Relaxed point defects in ZnMgSi2P4 (P2221)

Each is one defect in a periodic cell, named by the atoms that it adds and removes. Nearby atoms may have rearranged, and its site needn't be the most stable one. Unless it was free, the lattice is the bulk crystal's, which may come from another functional.

Zn in place of one Si atom (Mg8P32Si15Zn9, charge -1, atomic moments summing to 0.5 μB), relaxed in r2SCAN+rVV10:
64
Lattice="-11.0289 0 0 -5.5144 10.412 0 -5.5144 0 -11.0221" pbc="T T T"
P -9.851 5.221 -11.014
P -20.529 10.407 -11.007
P -6.926 2.443 -10.902
P -12.376 2.527 -10.847
Si -8.301 1.237 -9.679
Zn -16.516 3.874 -9.67
Mg -13.786 6.539 -9.683
Si -13.756 1.252 -9.586
Si -11.024 3.874 -9.65
Mg -19.307 6.57 -9.625
Zn -16.544 9.065 -9.643
Zn -11.03 9.161 -9.641
P -15.185 2.453 -8.428
P -9.682 2.532 -8.44
P -12.206 5.209 -8.276
P -17.993 10.361 -8.26
P -12.548 10.408 -8.267
P -17.762 5.287 -8.24
P -15.19 7.846 -8.084
P -9.707 7.9 -8.083
Zn -11.018 1.27 -6.897
Zn -5.487 1.265 -6.908
Mg -13.817 3.844 -6.932
Mg -8.252 3.898 -6.92
Si -16.573 6.532 -6.885
Si -11.041 6.54 -6.885
Si -19.286 9.141 -6.872
Si -13.784 9.131 -6.891
P -12.38 7.878 -5.655
P -17.883 7.89 -5.634
P -9.523 0.009 -5.506
P -4.011 0.001 -5.503
P -15.373 5.194 -5.524
P -9.863 5.192 -5.522
P -12.375 2.538 -5.362
P -6.856 2.536 -5.363
Si -8.263 1.294 -4.129
Si -2.759 1.289 -4.138
Si -11.036 3.875 -4.138
Si -5.51 3.872 -4.145
Mg -13.796 6.51 -4.138
Mg -8.276 6.511 -4.135
Zn -16.529 9.159 -4.128
Zn -11.029 9.158 -4.149
P -9.692 2.546 -2.906
P -4.175 2.544 -2.915
P -7.012 0.009 -2.763
P -1.5 0.011 -2.759
P -12.195 5.206 -2.762
P -6.673 5.198 -2.755
P -15.201 7.88 -2.603
P -9.69 7.905 -2.646
Zn -11.01 1.261 -1.355
Zn -5.517 1.279 -1.373
Mg -2.751 3.877 -1.36
Si -5.509 6.541 -1.38
Si -10.989 6.553 -1.412
Si -13.774 9.14 -1.386
Si -8.281 9.136 -1.393
Mg -8.278 3.913 -1.345
P -12.375 7.86 -0.196
P -6.844 7.901 -0.176
P -9.851 5.282 -0.057
P -9.576 10.36 -0.008

Si in place of one Mg atom (Mg7P32Si17Zn8, charge +1, atomic moments summing to 0.3 μB), relaxed in r2SCAN+rVV10:
64
Lattice="-11.0289 0 0 -5.5144 10.412 0 -5.5144 0 -11.0221" pbc="T T T"
P -9.882 5.199 -11.008
P -15.278 5.345 -10.976
P -20.594 10.395 -11.014
P -12.414 2.529 -10.884
P -6.816 2.59 -10.868
Si -11.099 3.891 -9.679
Zn -16.526 9.131 -9.697
Si -13.785 1.245 -9.648
Si -8.274 1.339 -9.649
Si -16.478 3.892 -9.62
Mg -19.305 6.529 -9.646
Si -13.773 6.479 -9.647
Zn -11.055 9.135 -9.61
P -15.162 2.534 -8.413
P -9.736 2.586 -8.427
P -7.007 0.05 -8.28
P -17.7 5.192 -8.289
P -12.299 5.348 -8.323
P -18.008 10.39 -8.287
P -15.083 7.783 -8.247
P -9.689 7.881 -8.102
Zn -11.027 1.261 -6.891
Zn -5.492 1.284 -6.881
Mg -13.779 3.887 -6.867
Mg -8.271 3.881 -6.891
Si -16.502 6.482 -6.936
Si -11.026 6.582 -6.86
Si -19.277 9.136 -6.911
Si -13.728 9.132 -6.93
P -17.814 7.878 -5.748
P -12.382 7.889 -5.654
P -15.356 5.208 -5.498
P -9.862 5.205 -5.526
P -15.052 10.371 -5.546
P -9.511 10.4 -5.516
P -6.858 2.526 -5.361
P -12.364 2.52 -5.345
Si -8.274 1.254 -4.156
Mg -8.249 6.562 -4.193
Si -2.756 1.26 -4.12
Si -11.026 3.876 -4.141
Si -5.519 3.866 -4.137
Mg -13.818 6.558 -4.083
Zn -16.545 9.118 -4.14
Zn -11.035 9.158 -4.138
P -9.691 2.527 -2.932
P -4.173 2.539 -2.913
P -12.191 5.206 -2.756
P -6.708 5.212 -2.776
P -12.551 10.397 -2.759
P -7.001 10.381 -2.733
P -9.681 7.887 -2.615
P -15.28 7.874 -2.527
Zn -11.031 1.277 -1.381
Zn -5.543 1.286 -1.401
Mg -8.287 3.888 -1.403
Mg -2.763 3.894 -1.381
Si -11.044 6.584 -1.414
Si -13.808 9.136 -1.368
Si -8.319 9.141 -1.358
Si -5.571 6.487 -1.342
P -12.381 7.882 -0.169
P -4.024 0.052 -0.005
P -6.982 7.797 -0.034

Si in place of one Zn atom (Mg8P32Si17Zn7, charge +2), relaxed in r2SCAN+rVV10:
64
Lattice="-11.0289 0 0 -5.5144 10.412 0 -5.5144 0 -11.0221" pbc="T T T"
P -15.368 5.167 -11.014
P -15.1 10.408 -10.987
P -6.881 2.513 -10.866
P -12.362 2.563 -10.887
Si -13.777 1.301 -9.702
Mg -13.771 6.49 -9.673
Si -8.282 1.3 -9.593
Si -16.542 3.832 -9.647
Si -11.026 3.892 -9.649
Mg -8.294 6.491 -9.618
Zn -11.029 9.141 -9.648
Si -16.539 9.154 -9.649
P -15.177 2.513 -8.424
P -9.701 2.56 -8.409
P -7.007 0.012 -8.273
P -17.717 5.169 -8.276
P -12.198 5.206 -8.263
P -17.985 10.401 -8.319
P -15.25 7.899 -8.177
P -9.69 7.871 -8.116
Zn -10.997 1.302 -6.861
Zn -5.505 1.277 -6.887
Mg -13.777 3.872 -6.888
Mg -8.286 3.889 -6.856
Si -16.588 6.51 -6.9
Si -11.037 6.54 -6.896
Si -19.282 9.09 -6.902
Si -13.795 9.193 -6.909
P -17.869 7.875 -5.669
P -12.42 7.874 -5.721
P -9.503 10.401 -5.55
P -15.354 5.222 -5.537
P -9.873 5.226 -5.502
P -15.059 10.411 -5.499
P -6.849 2.532 -5.354
P -12.374 2.531 -5.339
Si -5.508 3.887 -4.15
Zn -11.048 9.128 -4.185
Si -8.271 1.286 -4.135
Si -2.751 1.255 -4.138
Si -11.032 3.89 -4.125
Mg -13.787 6.541 -4.135
Mg -8.278 6.536 -4.135
Zn -16.523 9.126 -4.089
P -9.693 2.539 -2.92
P -4.16 2.536 -2.938
P -6.997 0.001 -2.772
P -6.665 5.231 -2.773
P -12.21 5.227 -2.734
P -7.036 10.405 -2.721
P -9.711 7.873 -2.598
P -15.154 7.87 -2.547
Zn -11.035 1.286 -1.388
Zn -5.545 1.314 -1.42
Mg -8.263 3.897 -1.419
Mg -2.763 3.876 -1.385
Si -10.986 6.516 -1.362
Si -5.51 6.544 -1.373
Si -8.285 9.092 -1.379
Si -13.773 9.195 -1.365
P -12.327 7.91 -0.082
P -6.861 7.876 -0.149
P -9.539 0.014 -0.002
P -4.341 5.206 -0.012

Si in place of one Zn atom (Mg8P32Si17Zn7, charge +1, atomic moments summing to 0.3 μB), relaxed in r2SCAN+rVV10:
64
Lattice="-11.0289 0 0 -5.5144 10.412 0 -5.5144 0 -11.0221" pbc="T T T"
P -15.387 5.2 -11.015
P -6.889 2.5 -10.853
P -12.364 2.567 -10.883
P -15.127 10.367 -10.945
Si -13.767 1.275 -9.71
Mg -19.298 6.529 -9.656
Si -8.292 1.267 -9.582
Si -16.547 3.842 -9.65
Si -11.025 3.899 -9.648
Mg -13.794 6.516 -9.64
Si -16.562 9.035 -9.626
Zn -11.03 9.143 -9.648
P -15.174 2.511 -8.444
P -9.692 2.568 -8.409
P -17.703 5.207 -8.287
P -12.199 5.215 -8.26
P -17.97 10.387 -8.337
P -6.999 0.003 -8.248
P -9.689 7.865 -8.126
P -15.168 7.951 -8.093
Zn -10.988 1.288 -6.881
Zn -5.498 1.282 -6.891
Mg -13.771 3.856 -6.895
Mg -8.266 3.908 -6.875
Si -16.543 6.535 -6.91
Si -11.025 6.541 -6.881
Si -19.28 9.097 -6.925
Si -13.723 9.166 -6.826
P -17.883 7.868 -5.696
P -3.976 0 -5.555
P -12.334 7.88 -5.634
P -9.53 0.007 -5.496
P -15.346 5.211 -5.539
P -9.861 5.212 -5.5
P -6.849 2.542 -5.364
P -12.366 2.518 -5.341
Si -5.509 3.885 -4.15
Si -8.271 1.298 -4.14
Si -2.755 1.262 -4.134
Si -11.031 3.883 -4.123
Mg -13.79 6.541 -4.134
Mg -8.274 6.54 -4.138
Zn -16.577 9.141 -4.137
Zn -10.993 9.151 -4.139
P -9.693 2.544 -2.909
P -4.176 2.525 -2.929
P -7.008 0.016 -2.782
P -6.677 5.219 -2.773
P -12.22 5.214 -2.737
P -7.05 10.41 -2.717
P -15.236 7.88 -2.628
P -9.692 7.869 -2.582
Si -13.829 9.171 -1.452
Zn -11.04 1.28 -1.383
Zn -5.55 1.283 -1.387
Mg -8.278 3.908 -1.399
Mg -2.77 3.862 -1.377
Si -11.03 6.538 -1.372
Si -5.522 6.548 -1.389
Si -8.289 9.095 -1.352
P -12.399 7.953 -0.184
P -6.863 7.869 -0.138
P -9.537 0.001 -0.024
P -4.341 5.218 -0.015

Si in place of one Mg atom (Mg15P64Si33Zn16, charge +2), relaxed in r2SCAN+rVV10:
128
Lattice="0 10.412 -11.0221 0 -10.412 -11.0221 -11.0289 10.412 0" pbc="T T T"
Zn -0.006 -1.284 -20.658
Si -2.73 1.29 -20.651
Mg -8.271 6.536 -20.668
P -4.148 2.564 -19.458
P -1.49 -0.006 -19.277
P -6.677 5.219 -19.289
P -9.692 7.869 -19.12
Si -0.005 -3.872 -17.903
Si -2.759 -1.275 -17.897
Zn -5.485 1.317 -17.911
Zn -0.005 1.264 -17.885
Mg -2.759 3.897 -17.894
Si -5.508 6.541 -17.909
Si -8.276 9.125 -17.909
P -1.362 -2.56 -16.68
P -6.85 7.88 -16.698
P -4.021 0.007 -16.537
P -9.859 5.218 -16.521
P -4.332 5.236 -16.514
P -9.528 10.4 -16.524
P -1.347 2.541 -16.371
P -6.856 2.552 -16.383
Zn -0.025 -1.261 -15.172
Si -2.758 1.274 -15.155
Si -5.503 3.877 -15.162
Si -0.013 3.878 -15.151
Mg -8.266 6.546 -15.168
Mg -2.758 6.603 -15.157
Zn -5.488 -1.262 -15.139
Zn -5.532 9.138 -15.149
Si -8.29 11.669 -15.125
P -9.69 2.503 -13.961
P -4.169 2.542 -13.941
P -9.689 12.966 -13.929
P -7.015 -0.012 -13.789
P -1.493 0.007 -13.776
P -6.703 5.198 -13.786
P -1.182 5.238 -13.799
P -1.094 -5.209 -13.701
P -6.998 10.406 -13.732
P -4.151 -2.562 -13.631
P -9.673 7.906 -13.624
P -4.245 7.883 -13.545
Mg -2.743 -6.526 -12.382
Si -5.511 -3.873 -12.407
Si -8.268 -1.287 -12.404
Si -2.757 -1.275 -12.415
Zn -5.51 1.264 -12.428
Zn -0.03 1.317 -12.402
Mg -8.263 3.84 -12.435
Mg -2.754 3.898 -12.421
Si -5.551 6.474 -12.365
Si -0.008 6.541 -12.4
Si -10.981 6.612 -12.373
Si -2.766 9.134 -12.382
Si -8.327 9.169 -12.368
Zn -5.502 11.736 -12.401
Mg -8.271 14.317 -12.401
P -6.851 -2.541 -11.192
P -1.341 -2.524 -11.168
P -1.351 7.871 -11.18
P -6.95 7.824 -11.067
P -4.344 -5.203 -11.031
P -9.538 -0.027 -11.027
P -4.025 -0.007 -11.035
P -4.357 5.193 -10.999
P -4.01 10.443 -11.028
P -9.552 10.465 -11.01
P -9.866 15.63 -11.023
P -1.29 -7.86 -10.868
P -6.888 2.493 -10.886
P -1.367 2.563 -10.854
P -9.714 5.292 -10.926
P -6.855 12.977 -10.862
Mg -2.766 -3.888 -9.654
Zn -5.507 -1.285 -9.653
Zn -0.024 -1.223 -9.674
Si -2.787 1.291 -9.66
Si -5.568 3.849 -9.701
Si -8.272 1.224 -9.644
Si -10.974 3.85 -9.591
Si -0.007 3.892 -9.648
Mg -2.749 6.524 -9.638
Si -8.271 6.557 -9.644
Zn -5.492 9.188 -9.614
Si -8.273 11.731 -9.643
Si -5.51 14.304 -9.643
P -9.655 2.495 -8.404
P -4.226 2.552 -8.42
P -6.826 5.291 -8.366
P -9.69 12.978 -8.427
P -1.157 -5.219 -8.293
P -7.005 -0.027 -8.264
P -1.507 0.034 -8.261
P -1.17 5.21 -8.26
P -6.992 10.464 -8.28
P -9.595 7.823 -8.223
P -4.163 -2.543 -8.109
P -4.174 7.886 -8.121
Si -2.75 -1.278 -6.907
Zn -5.523 1.245 -6.878
Zn -0.013 1.324 -6.888
Mg -8.278 3.842 -6.857
Mg -2.771 3.887 -6.909
Si -10.995 6.474 -6.924
Si -5.563 6.611 -6.915
Si -8.218 9.167 -6.921
Mg -8.271 14.318 -6.89
P -1.27 -2.528 -5.744
P -6.871 7.906 -5.664
P -4.421 5.203 -5.589
P -9.545 10.405 -5.557
P -4.007 -0.021 -5.505
P -9.84 5.199 -5.506
P -6.855 2.504 -5.329
P -1.363 2.567 -5.338
Si -8.256 11.669 -4.164
Si -2.759 1.272 -4.133
Si -5.532 3.879 -4.141
Mg -8.278 6.545 -4.123
Mg -2.757 6.457 -4.135
Zn -11.012 9.137 -4.139
Si -11.014 14.29 -4.128
P -4.153 2.568 -2.93
P -1.508 -0.022 -2.763
P -6.684 5.219 -2.768
P -9.694 7.878 -2.59
Zn -11.022 11.657 -1.389

Si in place of one P atom (Mg16P63Si33Zn16, charge -1), relaxed in r2SCAN+rVV10:
128
Lattice="0 10.412 -11.0221 0 -10.412 -11.0221 -11.0289 10.412 0" pbc="T T T"
Mg -8.276 6.577 -20.684
Zn -11.027 9.153 -20.671
P -4.175 2.529 -19.447
P -1.503 -0.013 -19.285
P -6.691 5.222 -19.306
P -9.694 7.882 -19.115
Si -2.759 -1.263 -17.905
Mg -2.757 3.88 -17.914
Si -11.015 6.547 -17.906
Si -5.518 6.537 -17.913
Si -8.265 9.139 -17.917
Zn -11.022 11.695 -17.937
P -1.338 -2.529 -16.697
P -6.862 7.867 -16.693
P -4.02 -0.001 -16.526
P -9.865 5.208 -16.532
P -4.35 5.204 -16.531
P -9.53 10.415 -16.541
P -6.869 2.543 -16.37
P -1.342 2.528 -16.379
Mg -2.743 -3.877 -15.157
Zn -5.511 -1.26 -15.153
Si -2.76 1.277 -15.155
Si -5.521 3.871 -15.151
Si -0.007 3.87 -15.161
Mg -8.269 6.516 -15.151
Mg -2.759 6.532 -15.156
Zn -11.021 9.145 -15.16
Zn -5.517 9.137 -15.165
Si -8.27 11.682 -15.16
P -9.697 2.534 -13.951
P -4.173 2.537 -13.934
P -9.677 12.955 -13.945
P -1.159 -5.208 -13.787
P -7.002 -0.017 -13.79
P -1.493 0.004 -13.778
P -6.693 5.19 -13.761
P -1.173 5.2 -13.784
P -7.009 10.412 -13.777
P -4.158 -2.536 -13.617
P -9.683 7.872 -13.615
P -4.18 7.88 -13.62
Si -5.494 -3.88 -12.394
Si -8.28 -1.28 -12.401
Si -2.752 -1.272 -12.398
Zn -5.538 1.279 -12.396
Mg -8.277 3.834 -12.383
Mg -2.759 3.887 -12.4
Si -11.024 6.529 -12.398
Si -5.513 6.534 -12.401
Si -0.002 6.545 -12.414
Si -8.27 9.134 -12.4
Si -2.753 9.13 -12.401
Zn -11.025 11.698 -12.403
Zn -5.509 11.691 -12.398
Mg -8.27 14.309 -12.399
P -6.835 -2.545 -11.215
P -1.337 -2.54 -11.185
P -6.856 7.873 -11.184
P -1.352 7.861 -11.193
P -4.331 -5.222 -11.025
Si -9.59 0.004 -11.027
P -4.021 0 -11.025
P -9.861 5.195 -11.019
P -4.332 5.223 -11.014
P -9.53 10.412 -11.025
P -4.014 10.411 -11.024
P -9.862 15.63 -11.022
P -1.357 -7.86 -10.856
P -1.343 2.542 -10.859
P -6.86 12.952 -10.86
P -6.84 2.546 -10.827
Si -0.002 -6.55 -9.632
Mg -2.758 -3.885 -9.646
Zn -5.535 -1.27 -9.648
Si -8.274 1.269 -9.638
Si -2.752 1.265 -9.645
Si -5.495 3.879 -9.648
Mg -8.271 6.517 -9.646
Mg -2.744 6.541 -9.641
Zn -11.023 9.135 -9.643
Zn -5.509 9.143 -9.645
Si -8.27 11.684 -9.642
Si -2.749 11.684 -9.643
Si -11.025 14.293 -9.645
Si -5.512 14.287 -9.642
P -4.153 2.538 -8.427
P -9.665 2.569 -8.406
P -9.68 12.953 -8.428
P -1.171 -5.2 -8.267
P -1.493 -0.007 -8.262
P -6.666 5.214 -8.269
P -1.158 5.214 -8.263
P -7.01 10.41 -8.262
P -6.996 0.014 -8.244
P -4.176 -2.538 -8.109
P -9.681 7.869 -8.1
P -4.167 7.881 -8.1
Si -0.004 -3.875 -6.884
Si -2.758 -1.285 -6.89
Zn -5.508 1.276 -6.886
Mg -8.262 3.902 -6.885
Mg -2.742 3.884 -6.89
Si -5.505 6.542 -6.887
Si -8.272 9.135 -6.881
Zn -11.022 11.688 -6.884
Zn -5.517 11.694 -6.878
Mg -8.268 14.309 -6.892
P -1.337 -2.531 -5.668
P -6.849 7.874 -5.673
P -4.017 -0.005 -5.521
P -9.866 5.206 -5.509
P -4.335 5.208 -5.508
P -9.532 10.407 -5.506
P -6.854 2.542 -5.348
P -1.346 2.532 -5.349
Si -2.76 1.258 -4.139
Si -5.507 3.872 -4.132
Mg -8.263 6.514 -4.14
Zn -11.025 9.136 -4.107
Si -8.269 11.677 -4.122
Si -11.017 14.279 -4.141
P -4.163 2.533 -2.923
P -1.509 0.008 -2.756
P -6.667 5.204 -2.756
P -9.671 7.842 -2.617
Zn 0 1.269 -1.378
Mg -2.743 3.875 -1.384
